Relaxed structures from a DFT study of these cases:
- an O vacancy with added N near the interface of orthorhombic Hf0.5Zr0.5O2(100) on amorphous SiO2
- an O vacancy near the interface of orthorhombic Hf0.5Zr0.5O2(100) on amorphous SiO2

They can include metastable forms and reference structures, such as a clean host or a free molecule. Learned potentials proposed many of the starting structures, and made any amorphous part.

A periodic cell (Hf25NO173Si37Zr25, charge +3, net moment 2 μB), relaxed in r2SCAN:
261
Lattice="11.3069 0 0 0.0483 11.343 0 0 0 25.8547" pbc="T T T"
O 11.177 10.243 0.023
O 2.839 5.975 0.137
O 6.727 1.004 0.159
O 4.925 7.625 0.198
O 7.244 8.792 0.241
O 9.293 1.809 0.264
O 0.308 6.72 0.307
O 4.847 4.036 0.422
O 2.432 10.883 0.367
Zr 2.434 1.79 0.915
Zr 9.111 4.048 0.906
Hf 1.071 4.911 0.899
Hf 3.532 9.246 1.015
Zr 11.278 8.559 1.147
Zr 4.629 5.802 1.225
Hf 5.918 2.705 1.348
Zr 6.829 10.635 1.265
Hf 10.465 0.555 1.421
Hf 8.217 7.339 1.365
O 8.801 10.674 1.746
O 4.256 1.515 1.783
O 10.914 3.617 1.82
O 6.58 6.124 1.838
O 1.84 8.395 1.877
O 7.703 3.249 2.425
O 2.04 3.349 2.436
O 5.322 10.041 2.423
O 0.936 1.025 2.482
O 9.909 7.861 2.53
O 3.251 5.53 2.647
O 8.899 5.539 2.556
O 4.158 7.87 2.625
O 11.037 10.173 2.696
O 6.504 0.957 2.755
O 0.717 6.052 2.927
O 5.309 3.908 3.036
O 7.482 8.614 2.954
O 9.796 1.547 3.128
O 3.003 10.662 3.071
Zr 4.598 0.447 3.598
Zr 0.278 2.775 3.592
Zr 7.061 5.033 3.599
Zr 2.417 7.275 3.568
Zr 9.265 9.627 3.686
Hf 5.635 8.536 3.923
Hf 7.966 1.738 4.009
Hf 3.436 4.005 3.972
Hf 10.31 6.232 3.963
Hf 1.246 10.823 3.989
O 5.823 6.467 4.446
O 3.488 1.906 4.488
O 10.338 4.159 4.518
O 1.231 8.727 4.502
O 8.11 11.028 4.556
O 9.587 8.017 5.019
O 0.507 1.22 5.104
O 7.316 3.474 5.069
O 2.765 5.745 5.094
O 5.064 10.281 5.056
O 1.678 3.491 5.21
O 8.465 5.748 5.17
O 3.937 8.03 5.237
O 6.196 1.216 5.348
O 10.7 10.317 5.333
O 6.969 8.754 5.649
O 4.685 4.162 5.719
O 0.171 6.444 5.718
O 9.171 1.913 5.824
O 2.447 11.008 5.769
Zr 9.123 4.001 6.239
Zr 4.598 6.275 6.202
Zr 2.324 1.737 6.27
Zr 0.079 8.558 6.259
Zr 6.869 10.808 6.258
Hf 8.143 7.347 6.495
Hf 5.875 2.797 6.629
Hf 1.395 5.069 6.59
Hf 3.661 9.621 6.584
Hf 10.376 0.532 6.675
O 6.442 6.145 7.074
O 1.944 8.475 7.112
O 4.168 1.629 7.206
O 10.958 3.912 7.194
O 8.658 10.755 7.271
O 9.879 7.895 7.6
O 0.846 1.062 7.739
O 7.651 3.36 7.746
O 3.177 5.594 7.656
O 5.43 10.154 7.71
O 8.811 5.603 7.778
O 4.321 7.911 7.826
O 2.023 3.333 7.87
O 6.534 1.084 8.041
O 11.024 10.163 7.963
O 0.801 6.21 8.339
O 7.509 8.403 8.251
O 5.304 3.901 8.399
O 3.077 10.69 8.433
O 9.769 1.686 8.571
Zr 6.968 5.179 8.84
Zr 2.54 7.412 8.812
Zr 0.19 2.833 8.904
Zr 9.117 9.612 8.932
Zr 4.75 0.53 8.98
Hf 10.243 6.305 9.061
Hf 3.494 4.011 9.194
Hf 5.713 8.614 9.219
Hf 1.226 10.813 9.239
Hf 7.854 1.956 9.373
O 5.698 6.542 9.685
O 1.31 8.761 9.683
O 3.578 1.957 9.846
O 10.362 4.3 9.854
O 9.723 8.008 10.123
O 8.38 0.003 10.171
O 2.772 5.774 10.181
O 8.427 5.925 10.339
O 0.528 1.223 10.405
O 5.267 10.316 10.414
O 1.694 3.465 10.492
O 7.227 3.711 10.46
O 3.923 8.13 10.527
O 7.405 9.098 10.604
O 10.815 10.264 10.566
O 6.193 1.341 10.69
O 0.055 6.465 11.03
O 4.58 4.251 11.069
O 2.552 11.024 11.106
O 9.031 2.278 11.246
Hf 10.031 0.595 11.398
Zr 0.179 8.491 11.418
Zr 2.422 1.674 11.518
Zr 9.043 4.319 11.53
Zr 4.462 6.349 11.453
Hf 1.346 5.118 11.559
Hf 8.276 7.569 11.633
Zr 6.825 10.855 11.701
O 6.418 6.576 12.095
Hf 5.912 3.058 12.172
Hf 3.489 9.557 12.24
O 1.86 8.44 12.288
O 10.978 3.965 12.43
O 2.704 6.089 12.739
O 9.78 8.425 12.72
O 4.028 1.608 12.781
O 9.048 10.854 12.821
O 8.889 5.96 12.95
O 7.151 8.734 13.106
O 5.157 10.616 13.094
O 11.138 0.888 13.176
N 1.046 1.116 13.18
O 6.483 1.313 13.246
O 7.46 4.04 13.217
O 4.588 7.831 13.187
O 2.014 3.638 13.294
Si 6.153 7.527 13.456
O 4.756 3.923 13.658
Si 5.041 0.753 13.793
Si 9.726 9.681 13.788
Si 0.433 3.969 13.854
O 2.69 10.137 14.003
Si 7.889 5.375 14.134
O 0.622 5.574 14.108
O 0.045 9.697 14.066
Si 2.1 6.324 14.284
Si 3.351 3.887 14.405
O 6.716 6.463 14.561
Si 1.52 9.367 14.792
O 11.132 2.976 14.873
O 1.851 7.762 14.856
O 3.019 5.311 15.136
O 8.866 9.55 15.121
O 4.8 0.94 15.379
O 2.961 2.692 15.419
O 8.745 5.139 15.474
O 0.208 0.536 15.933
Si 11.014 2.029 16.183
Si 4.128 2.081 16.373
O 1.404 9.701 16.371
O 9.444 1.946 16.503
O 9.605 7.467 16.459
O 5.072 3.393 16.588
Si 9.067 8.992 16.644
Si 9.41 5.893 16.782
O 10.789 5.116 17.118
Si 0.333 10.694 17.056
O 0.557 2.767 17.329
O 10.219 9.928 17.293
O 7.484 3.307 17.424
O 7.654 9.069 17.446
O 3.64 1.573 17.828
Si 8.684 2.358 17.872
Si 6.015 3.764 17.861
O 8.572 5.751 18.125
Si 11.101 3.913 18.188
O 6.044 5.327 18.293
O 0.718 0.045 18.443
O 8.128 1.031 18.578
O 9.749 3.207 18.765
Si 6.997 8.956 18.955
O 5.538 2.82 19.075
Si 7.332 5.932 19.124
O 5.378 9.034 19.172
Si 4.214 1.929 19.337
O 0.756 4.371 19.355
O 7.342 7.486 19.51
O 1.302 6.939 19.69
O 7.67 10.115 19.846
Si 8.409 0.172 19.919
Si 0.259 10.968 19.935
O 0.493 9.387 19.98
O 4.636 0.57 20.072
O 10.015 11.265 20.088
O 3.269 2.731 20.395
Si 1.209 5.487 20.397
O 7.511 5.078 20.475
O 3.013 8.827 20.46
Si 1.49 8.29 20.567
Si 4.622 8.82 20.614
O 2.667 5.176 20.987
O 0.973 0.42 21.1
O 7.953 1.054 21.167
O 5.106 4.376 21.242
O 5.098 7.455 21.349
Si 3.584 3.951 21.453
O 0.171 5.547 21.639
Si 4.667 0.196 21.659
Si 6.603 4.65 21.746
O 5.08 9.977 21.655
O 0.972 7.998 22.084
O 3.247 0.421 22.341
Si 7.216 1.709 22.408
O 7.23 3.313 22.374
Si 1.674 0.636 22.524
O 5.718 1.114 22.475
Si 0.402 6.65 22.803
O 6.498 5.83 22.851
Si 5.425 7.041 22.877
O 3.376 3.671 23.043
O 1.383 2.111 23.135
O 4.069 6.659 23.663
O 10.351 6.739 23.667
O 6.118 8.262 23.713
O 1.22 10.905 23.651
O 8.052 1.334 23.756
O 1.569 6.23 23.829
Si 2.505 2.817 24.103
Si 2.79 6.92 24.639
O 3.305 1.696 24.945
Si 10.163 6.392 25.244
O 2.619 8.447 25.164
Si 5.862 8.663 25.23
Si 1.13 11.071 25.236
Si 7.915 1.834 25.256
O 1.867 3.54 25.471
O 10.67 4.735 25.496
O 7.424 3.337 25.639
O 5.191 10.08 25.655
O 0.59 1.191 25.794
O 8.625 5.84 25.802
O 9.66 7.943 25.84

A periodic cell (Hf25NO173Si37Zr25, charge +1), relaxed in r2SCAN:
261
Lattice="11.3069 0 0 0.0483 11.343 0 0 0 25.8547" pbc="T T T"
O 9.671 7.947 0.007
O 11.194 10.231 0.027
O 6.74 0.999 0.162
O 2.862 5.971 0.158
O 4.936 7.612 0.214
O 7.252 8.79 0.243
O 9.306 1.809 0.258
O 0.324 6.729 0.324
O 4.866 4.043 0.414
O 2.445 10.882 0.373
Zr 2.431 1.789 0.938
Zr 9.118 4.053 0.923
Hf 1.083 4.918 0.935
Hf 3.545 9.257 1.063
Zr 11.289 8.561 1.177
Zr 4.642 5.791 1.264
Zr 6.84 10.632 1.284
Hf 10.469 0.555 1.429
Hf 5.918 2.706 1.357
Hf 8.223 7.341 1.385
O 8.809 10.674 1.743
O 4.26 1.515 1.779
O 10.923 3.61 1.815
O 6.593 6.128 1.846
O 1.85 8.392 1.887
O 7.704 3.246 2.423
O 2.04 3.342 2.441
O 5.323 10.024 2.423
O 0.945 1.017 2.468
O 9.914 7.858 2.546
O 8.905 5.537 2.557
O 4.16 7.856 2.643
O 3.235 5.519 2.654
O 11.035 10.176 2.709
O 6.497 0.951 2.762
O 0.718 6.045 2.921
O 5.308 3.93 3.017
O 7.487 8.623 2.954
O 3.01 10.652 3.045
O 9.795 1.549 3.113
Zr 4.6 0.438 3.618
Zr 0.279 2.769 3.611
Zr 7.072 5.03 3.624
Zr 2.423 7.267 3.601
Zr 9.272 9.622 3.718
Hf 5.644 8.527 3.948
Hf 7.968 1.737 4.026
Hf 3.443 4 3.996
Hf 10.316 6.224 3.982
Hf 1.256 10.814 4
O 5.832 6.463 4.446
O 3.507 1.907 4.473
O 10.343 4.159 4.505
O 1.239 8.724 4.503
O 8.116 11.026 4.554
O 9.584 8.01 5.027
O 0.514 1.207 5.064
O 7.313 3.472 5.062
O 2.775 5.737 5.099
O 5.07 10.274 5.056
O 1.691 3.479 5.214
O 8.48 5.74 5.176
O 3.939 8.022 5.248
O 6.209 1.211 5.367
O 10.72 10.3 5.356
O 6.976 8.749 5.647
O 4.694 4.158 5.717
O 0.202 6.453 5.692
O 2.479 11.009 5.741
O 9.187 1.916 5.785
Zr 4.601 6.269 6.24
Zr 2.322 1.727 6.293
Zr 9.123 3.99 6.27
Zr 0.081 8.543 6.287
Zr 6.869 10.805 6.289
Hf 8.144 7.337 6.521
Hf 1.401 5.062 6.608
Hf 3.665 9.623 6.613
Hf 10.368 0.54 6.695
Hf 5.86 2.788 6.671
O 6.452 6.137 7.067
O 1.936 8.517 7.133
O 4.161 1.622 7.213
O 10.975 3.92 7.153
O 8.651 10.771 7.264
O 9.886 7.875 7.598
O 0.853 1.042 7.658
O 7.637 3.346 7.73
O 3.176 5.587 7.662
O 5.432 10.157 7.718
O 8.806 5.595 7.782
O 4.319 7.904 7.819
O 2.022 3.332 7.894
O 10.972 10.172 8.031
O 6.521 1.085 8.08
O 7.516 8.437 8.24
O 0.797 6.219 8.292
O 5.274 3.906 8.411
O 3.089 10.691 8.435
O 9.768 1.728 8.464
Zr 2.54 7.382 8.839
Zr 0.199 2.836 8.912
Zr 6.976 5.15 8.863
Zr 4.743 0.539 9.043
Zr 9.082 9.633 8.979
Hf 10.255 6.328 9.079
Hf 5.711 8.629 9.231
Hf 3.465 3.987 9.282
Hf 1.227 10.74 9.255
Hf 7.916 1.915 9.399
O 5.748 6.56 9.651
O 1.294 8.697 9.704
O 10.314 4.282 9.8
O 3.574 1.956 9.899
O 9.737 8.056 10.144
O 0.556 1.177 10.193
O 2.764 5.768 10.211
O 8.51 11.326 10.153
O 8.44 5.931 10.33
O 7.272 3.678 10.45
O 5.253 10.323 10.444
O 3.954 8.136 10.473
O 1.645 3.468 10.565
O 7.381 9.089 10.617
O 6.251 1.317 10.735
O 10.976 10.251 10.783
O 0.053 6.44 10.925
O 4.647 4.261 11.067
O 2.522 10.989 11.088
O 9.11 2.238 11.218
Zr 4.486 6.356 11.427
Zr 9.061 4.291 11.513
Zr 0.235 8.425 11.539
Hf 10.237 0.636 11.573
Zr 2.282 1.612 11.557
Hf 8.291 7.558 11.636
Zr 6.923 10.877 11.74
Hf 1.31 5.182 11.751
O 6.436 6.553 12.087
Hf 5.872 3.047 12.226
Hf 3.566 9.576 12.185
O 2.003 8.351 12.253
O 10.93 3.927 12.456
O 4.006 1.542 12.749
O 8.95 10.738 12.745
O 2.966 5.97 12.763
O 9.787 8.349 12.755
N 0.627 1.398 12.92
O 8.866 5.928 12.933
O 4.64 7.876 13.141
O 5.228 10.589 13.109
O 2.02 3.539 13.225
O 7.435 4.01 13.233
O 7.215 8.675 13.154
O 6.469 1.324 13.299
Si 6.175 7.499 13.448
O 10.719 0.82 13.47
Si 0.448 2.999 13.493
O 0.683 6.03 13.54
O 4.689 3.849 13.721
Si 9.754 9.664 13.743
Si 5.018 0.731 13.782
O 2.712 10.216 13.915
O 0.114 9.597 13.951
Si 7.884 5.348 14.121
Si 2.11 6.399 14.165
Si 3.241 3.878 14.406
O 6.69 6.414 14.56
Si 1.605 9.371 14.72
O 2.113 7.824 14.865
O 11.231 3.071 14.968
O 2.779 5.259 15.125
O 8.971 9.607 15.135
O 4.761 0.926 15.376
O 2.894 2.667 15.434
O 8.737 5.14 15.472
O 0.254 0.565 15.998
Si 11.037 2.055 16.208
O 1.437 9.714 16.298
Si 4.087 2.074 16.35
O 9.454 1.963 16.509
O 9.626 7.474 16.451
O 5.023 3.394 16.584
Si 9.131 9.01 16.64
Si 9.414 5.897 16.754
O 10.78 5.13 17.15
Si 0.403 10.683 17.052
O 10.291 9.912 17.329
O 0.524 2.749 17.427
O 7.45 3.311 17.383
O 7.71 9.098 17.444
O 3.63 1.568 17.825
Si 5.984 3.77 17.83
Si 8.66 2.381 17.851
O 8.546 5.772 18.088
Si 11.063 3.929 18.218
O 6.02 5.334 18.272
O 0.9 11.293 18.463
O 8.084 1.065 18.575
O 9.686 3.245 18.776
Si 7.032 8.978 18.942
O 5.525 2.84 19.066
Si 7.315 5.942 19.088
O 5.41 9.075 19.174
Si 4.206 1.938 19.321
O 0.699 4.391 19.404
O 7.332 7.495 19.491
O 1.305 6.958 19.723
O 7.725 10.121 19.845
Si 8.434 0.2 19.894
Si 0.293 10.97 19.934
O 10.008 0.003 19.985
O 4.642 0.584 20.064
O 0.453 9.386 20.09
O 3.265 2.732 20.393
O 7.493 5.092 20.445
Si 1.198 5.502 20.422
O 3.024 8.858 20.439
Si 1.507 8.304 20.605
Si 4.637 8.847 20.607
O 2.66 5.173 20.991
O 0.973 0.435 21.114
O 8.002 1.042 21.18
O 5.099 4.377 21.246
O 5.095 7.481 21.351
Si 3.577 3.947 21.458
Si 4.675 0.22 21.651
Si 6.602 4.66 21.724
O 0.177 5.572 21.676
O 5.088 10 21.655
O 1.051 7.992 22.136
O 3.257 0.446 22.336
O 7.251 3.326 22.337
Si 7.241 1.721 22.397
Si 1.682 0.648 22.537
O 5.737 1.136 22.451
O 6.504 5.844 22.826
Si 0.437 6.658 22.848
Si 5.425 7.052 22.879
O 3.374 3.666 23.047
O 1.383 2.12 23.146
O 4.076 6.655 23.663
O 10.379 6.769 23.693
O 6.116 8.265 23.724
O 1.241 10.906 23.657
O 8.057 1.355 23.756
O 1.593 6.21 23.867
Si 2.505 2.821 24.124
Si 2.814 6.92 24.67
O 3.306 1.692 24.95
O 2.643 8.448 25.177
Si 5.863 8.657 25.249
Si 1.145 11.066 25.247
Si 7.921 1.839 25.265
Si 10.178 6.401 25.27
O 1.874 3.543 25.487
O 10.683 4.748 25.509
O 7.433 3.341 25.64
O 5.196 10.075 25.666
O 0.595 1.186 25.787
O 8.635 5.845 25.806

A periodic cell (Hf25NO173Si37Zr25, charge +1), relaxed in r2SCAN:
261
Lattice="11.3069 0 0 0.0483 11.343 0 0 0 25.8547" pbc="T T T"
O 11.182 10.27 0.022
O 6.725 1.048 0.144
O 2.846 6.006 0.169
O 4.927 7.651 0.217
O 7.247 8.83 0.235
O 9.301 1.856 0.259
O 0.312 6.765 0.308
O 4.869 4.098 0.384
O 2.439 10.92 0.368
Zr 2.423 1.835 0.927
Zr 9.103 4.1 0.908
Hf 1.07 4.953 0.91
Hf 3.545 9.299 1.051
Zr 11.286 8.599 1.165
Hf 5.912 2.759 1.332
Zr 4.639 5.829 1.263
Zr 6.834 10.68 1.259
Hf 10.465 0.6 1.418
Hf 8.223 7.391 1.377
O 8.801 10.722 1.725
O 4.254 1.576 1.759
O 10.906 3.664 1.8
O 6.588 6.186 1.836
O 1.848 8.437 1.872
O 7.692 3.305 2.403
O 2.027 3.409 2.412
O 5.321 10.08 2.399
O 0.94 1.078 2.452
O 9.91 7.914 2.538
O 8.895 5.595 2.554
O 4.156 7.917 2.641
O 6.492 1.01 2.73
O 3.236 5.581 2.66
O 11.035 10.225 2.685
O 0.708 6.101 2.915
O 7.485 8.67 2.948
O 5.298 3.999 2.99
O 3.011 10.707 3.022
O 9.789 1.603 3.098
Zr 4.6 0.501 3.599
Zr 0.267 2.838 3.59
Zr 7.063 5.1 3.614
Zr 2.419 7.32 3.593
Zr 9.269 9.684 3.704
Hf 5.645 8.587 3.937
Hf 7.956 1.8 3.997
Hf 3.434 4.065 3.99
Hf 10.308 6.289 3.978
Hf 1.257 10.872 3.973
O 3.485 1.972 4.434
O 5.829 6.523 4.443
O 10.328 4.223 4.49
O 1.241 8.782 4.488
O 8.101 11.09 4.519
O 0.505 1.274 5.034
O 7.305 3.543 5.044
O 9.576 8.08 5.029
O 5.068 10.333 5.027
O 2.759 5.803 5.105
O 1.675 3.549 5.199
O 8.471 5.818 5.187
O 3.942 8.076 5.239
O 6.189 1.285 5.317
O 10.724 10.367 5.305
O 4.69 4.237 5.694
O 0.184 6.513 5.692
O 6.965 8.808 5.654
O 2.473 11.072 5.711
O 9.171 1.994 5.76
Zr 4.598 6.335 6.238
Zr 2.304 1.796 6.259
Zr 9.115 4.07 6.258
Zr 0.081 8.611 6.264
Zr 6.866 10.882 6.272
Hf 8.135 7.42 6.545
Hf 10.369 0.617 6.63
Hf 5.873 2.869 6.632
Hf 1.385 5.131 6.612
Hf 3.659 9.675 6.585
O 4.151 1.718 7.144
O 10.957 3.977 7.144
O 6.445 6.22 7.084
O 1.935 8.553 7.115
O 8.684 10.816 7.18
O 0.844 1.12 7.621
O 9.894 7.945 7.609
O 7.639 3.428 7.714
O 3.167 5.651 7.667
O 5.416 10.226 7.667
O 8.787 5.675 7.806
O 4.306 7.968 7.824
O 2.006 3.404 7.883
O 11.015 10.228 7.936
O 6.525 1.168 7.972
O 0.774 6.268 8.312
O 7.53 8.55 8.293
O 9.765 1.756 8.435
O 5.267 3.957 8.402
O 3.071 10.788 8.369
Zr 2.544 7.416 8.832
Zr 4.718 0.661 8.931
Zr 0.197 2.908 8.904
Zr 6.959 5.219 8.889
Zr 9.182 9.739 8.924
Hf 10.218 6.397 9.105
Hf 5.713 8.707 9.237
Hf 1.243 10.826 9.191
Hf 7.922 1.966 9.327
Hf 3.446 4.045 9.293
O 5.718 6.619 9.657
O 1.277 8.768 9.658
O 3.513 2.004 9.845
O 10.301 4.345 9.791
O 8.233 11.295 9.937
O 0.552 1.222 10.137
O 2.748 5.829 10.234
O 9.658 8.13 10.174
O 5.16 10.465 10.31
O 7.309 3.726 10.444
O 8.432 5.996 10.384
O 3.926 8.206 10.505
O 6.156 1.478 10.622
O 1.621 3.538 10.571
O 10.841 10.334 10.616
O 7.102 9.022 10.831
O 0.028 6.496 10.971
O 9.156 2.237 11.146
O 4.653 4.302 11.053
O 2.429 10.953 11.09
Zr 4.487 6.414 11.432
Zr 0.219 8.497 11.409
Zr 9.079 4.338 11.516
Hf 10.335 0.706 11.581
Zr 2.254 1.625 11.56
Zr 6.733 11.03 11.565
Hf 1.289 5.216 11.82
Hf 8.266 7.629 11.755
O 6.431 6.477 12.127
Hf 5.916 3.117 12.174
Hf 3.5 9.579 12.21
O 1.908 8.383 12.303
O 8.736 10.983 12.387
O 10.917 3.962 12.494
N 0.526 1.392 12.738
O 3.836 1.383 12.816
O 2.986 5.956 12.794
O 9.868 8.568 12.768
O 8.872 5.965 12.999
O 4.661 7.852 13.15
O 5.234 10.542 13.056
O 6.366 1.326 13.172
O 1.99 3.489 13.248
O 7.51 3.968 13.222
Si 0.403 2.881 13.439
O 7.314 8.462 13.403
Si 6.163 7.376 13.526
O 9.704 11.098 13.481
O 4.673 3.722 13.679
O 0.733 6.009 13.655
Si 4.97 0.675 13.76
O 2.809 10.127 14.038
Si 10.028 9.517 14.068
Si 7.897 5.303 14.158
Si 2.186 6.326 14.242
Si 3.235 3.765 14.396
O 0.276 9.416 14.405
O 6.594 6.217 14.607
O 11.176 2.901 14.925
O 2.313 7.715 15.014
Si 1.83 9.263 14.964
O 2.851 5.148 15.151
O 9.014 9.395 15.279
O 4.826 0.861 15.369
O 2.927 2.565 15.446
O 8.739 5.091 15.516
O 0.28 0.409 15.959
Si 11.062 1.909 16.189
Si 4.138 1.996 16.353
O 9.486 1.779 16.528
O 1.724 9.702 16.528
O 5.079 3.311 16.594
O 9.731 7.336 16.614
Si 9.454 5.759 16.825
Si 9.241 8.865 16.795
Si 0.525 10.612 17.111
O 10.806 4.948 17.154
O 0.568 2.612 17.393
O 7.507 3.181 17.4
O 10.457 9.764 17.38
O 7.834 9.014 17.596
O 3.681 1.488 17.828
Si 6.046 3.67 17.843
Si 8.691 2.215 17.864
Si 11.098 3.759 18.226
O 8.62 5.624 18.181
O 6.095 5.229 18.302
O 0.837 0.014 18.497
O 8.093 0.905 18.586
O 9.738 3.051 18.792
O 5.574 2.748 19.082
Si 7.087 8.875 19.052
Si 7.371 5.828 19.153
O 5.46 8.975 19.207
Si 4.241 1.868 19.327
O 0.697 4.258 19.428
O 7.382 7.38 19.565
O 1.226 6.868 19.683
Si 8.435 0.109 19.952
O 0.521 9.357 20.019
O 7.72 10.03 19.988
Si 0.303 10.941 19.952
O 4.654 0.516 20.087
O 10.053 11.234 20.051
O 3.293 2.688 20.375
Si 1.171 5.419 20.409
O 3.039 8.698 20.371
O 7.533 4.992 20.519
Si 1.502 8.217 20.544
Si 4.636 8.744 20.609
O 2.657 5.136 20.944
O 0.973 0.408 21.13
O 8.016 1.038 21.182
O 5.101 4.365 21.22
Si 3.583 3.921 21.425
O 5.121 7.4 21.369
Si 4.665 0.141 21.67
O 0.184 5.5 21.691
O 5.007 9.909 21.673
Si 6.588 4.602 21.77
O 1.033 7.946 22.077
O 3.258 0.44 22.349
Si 7.237 1.651 22.423
O 7.172 3.252 22.406
Si 1.684 0.646 22.545
O 5.766 0.995 22.484
Si 0.431 6.63 22.829
O 6.491 5.78 22.878
Si 5.434 7.009 22.909
O 3.375 3.665 23.018
O 1.382 2.126 23.132
O 4.073 6.652 23.686
O 10.373 6.782 23.669
O 6.133 8.235 23.73
O 1.236 10.912 23.663
O 8.086 1.316 23.77
O 1.588 6.225 23.865
Si 2.5 2.841 24.105
Si 2.802 6.944 24.674
O 3.302 1.724 24.943
O 2.635 8.476 25.165
Si 5.86 8.68 25.239
Si 1.137 11.098 25.247
Si 7.925 1.869 25.256
Si 10.168 6.44 25.252
O 1.864 3.579 25.459
O 10.668 4.785 25.489
O 7.436 3.377 25.606
O 5.192 10.105 25.632
O 0.589 1.223 25.773
O 8.624 5.891 25.797
O 9.667 7.988 25.842
